Relaxed structures from a DFT study of Cl on C's site in SiC (P63mc); 4H polytype, on the hexagonal site of C

They can include metastable forms, forms that only their symmetry keeps from distorting, and reference structures, such as a clean host or a free molecule. Many lattices were held, and may come from another functional. Learned potentials proposed many of the starting structures, and made any amorphous part.

A supercell with the defect (79 C, 1 Cl and 80 Si atoms, charge +2, net moment 1 μB), relaxed in HSE06:
160
Lattice="-6.1558 10.6622 0 7.6948 -2.6655 -10.0772 -12.3116 -5.3311 0" pbc="T T T"
Si -0.011 -5.321 -10.069
Si 1.543 -2.636 -10.064
Si 4.621 -2.627 -10.066
Si -6.191 -0.042 -10.075
Si -3.076 -0.019 -10.065
Si 0.03 -0.031 -10.072
Si -7.747 2.654 -10.074
Si 1.587 2.657 -10.071
Si 0.011 5.342 -10.064
Si 3.072 5.328 -10.074
Si -4.919 2.488 -9.956
Si -1.23 2.487 -9.951
Si -3.077 5.916 -9.863
C -6.154 -5.325 -8.19
C -3.077 -5.331 -8.191
C -7.695 -2.665 -8.19
C -4.616 -2.662 -8.191
C -1.539 -2.664 -8.191
C 1.527 -2.653 -8.174
C 4.632 -2.652 -8.175
C -9.235 0 -8.186
C -6.162 -0.005 -8.188
C -3.075 -0.001 -8.188
C 0.003 0.001 -8.184
C 3.077 0.002 -8.188
C -10.773 2.665 -8.189
C -7.701 2.662 -8.188
C -4.629 2.657 -8.166
C -1.526 2.66 -8.163
C 1.545 2.666 -8.183
C -6.154 5.333 -8.189
C 0.001 5.333 -8.184
C -3.075 5.326 -8.131
Si -4.619 -6.221 -7.571
Si -6.157 -3.551 -7.571
Si -3.077 -3.553 -7.572
Si -0.004 -3.545 -7.553
Si -7.704 -0.896 -7.554
Si -4.62 -0.89 -7.564
Si -1.533 -0.895 -7.554
Si 4.618 -0.881 -7.562
Si -9.244 1.774 -7.554
Si 3.084 1.774 -7.554
Si -7.697 4.442 -7.566
Si 1.542 4.443 -7.55
Si 0.002 7.117 -7.55
Si 1.539 -0.885 -7.546
Si -6.191 1.756 -7.526
Si -3.077 1.759 -7.547
Si 0.033 1.76 -7.522
Si -4.628 4.451 -7.546
Si -1.526 4.452 -7.54
Si -3.077 7.144 -7.543
C -7.708 -6.221 -5.668
C -9.236 -3.554 -5.66
C -6.159 -3.551 -5.672
C -3.077 -3.552 -5.673
C -10.774 -0.889 -5.659
C -7.697 -0.889 -5.66
C -4.618 -0.874 -5.673
C -1.54 -0.888 -5.662
C 1.535 -0.886 -5.655
C -12.314 1.777 -5.656
C -9.237 1.777 -5.659
C -6.16 1.775 -5.651
C -3.078 1.782 -5.665
C -10.775 4.44 -5.671
C -7.685 4.436 -5.673
C -4.618 4.441 -5.663
C -1.537 4.443 -5.658
C -6.158 7.107 -5.66
C 0.001 1.776 -5.647
C -3.082 7.117 -5.65
Si -6.175 -5.338 -5.095
Si -4.617 -2.644 -5.093
Si -9.218 5.322 -5.097
Si -10.769 -2.662 -5.032
Si -7.701 -2.664 -5.045
Si -1.535 -2.664 -5.046
Si -12.309 0.001 -5.034
Si -9.236 0 -5.037
Si -6.161 -0.001 -5.038
Si -3.074 0.005 -5.041
Si -0.001 -0.002 -5.03
Si 3.07 0.003 -5.04
Si -10.775 2.663 -5.043
Si -7.699 2.663 -5.039
Si -4.616 2.67 -5.037
Si -1.538 2.67 -5.032
Si -6.152 5.333 -5.042
Si -3.077 5.337 -5.041
Si -4.619 8.001 -5.034
Si -1.543 7.996 -5.039
C -4.616 -2.647 -3.176
C -6.153 0 -3.152
C -3.079 0.003 -3.154
C -4.616 2.668 -3.155
C -12.328 5.322 -3.175
C -9.217 5.322 -3.177
C -6.155 5.329 -3.151
C -3.079 5.331 -3.153
C -7.694 7.996 -3.15
C -9.237 -5.333 -3.148
C -10.773 -2.665 -3.146
C -7.697 -2.667 -3.15
C -12.311 0.001 -3.147
C -9.232 0 -3.147
C -0.004 -0.001 -3.145
C -13.853 2.667 -3.148
C -10.772 2.667 -3.143
C -7.692 2.666 -3.15
C -1.54 2.667 -3.149
C -4.621 7.997 -3.146
Si -10.772 6.22 -2.89
Si -10.779 -4.441 -2.522
Si -7.712 -4.439 -2.537
Si -12.311 -1.776 -2.519
Si -9.238 -1.775 -2.519
Si -6.169 -1.769 -2.531
Si -3.063 -1.766 -2.532
Si -13.851 0.884 -2.525
Si -10.771 0.882 -2.519
Si -7.693 0.887 -2.52
Si -4.615 0.897 -2.524
Si -1.538 0.894 -2.517
Si -12.317 3.538 -2.535
Si -9.227 3.54 -2.535
Si -15.395 3.552 -2.522
Si -6.149 3.553 -2.522
Si -3.076 3.556 -2.521
Si -7.677 6.226 -2.536
Si -4.611 6.221 -2.523
Si -6.153 8.888 -2.517
C -10.786 -4.44 -0.626
C -12.308 -1.771 -0.624
C -9.234 -1.779 -0.623
C -6.196 -1.756 -0.643
C -13.851 0.875 -0.628
C -10.769 0.89 -0.624
C -7.696 0.89 -0.625
C -4.616 0.907 -0.633
C -1.532 0.905 -0.624
C -12.324 3.525 -0.627
C -9.223 3.53 -0.629
C -15.395 3.551 -0.623
C -6.15 3.555 -0.624
C -3.074 3.556 -0.625
C -13.877 6.219 -0.628
Cl -10.771 6.225 -0.624
C -7.666 6.223 -0.628
C -4.603 6.222 -0.626
C -9.19 8.91 -0.641
C -6.156 8.884 -0.621
Si -13.846 -2.657 -0.003
Si -10.778 -2.663 -0.003
Si -12.309 -0.003 -0.004
Si -9.231 -0.002 0
Si -0.012 0.002 -0.001
Si -4.608 2.67 -0.001
Si -3.075 5.322 -0.002
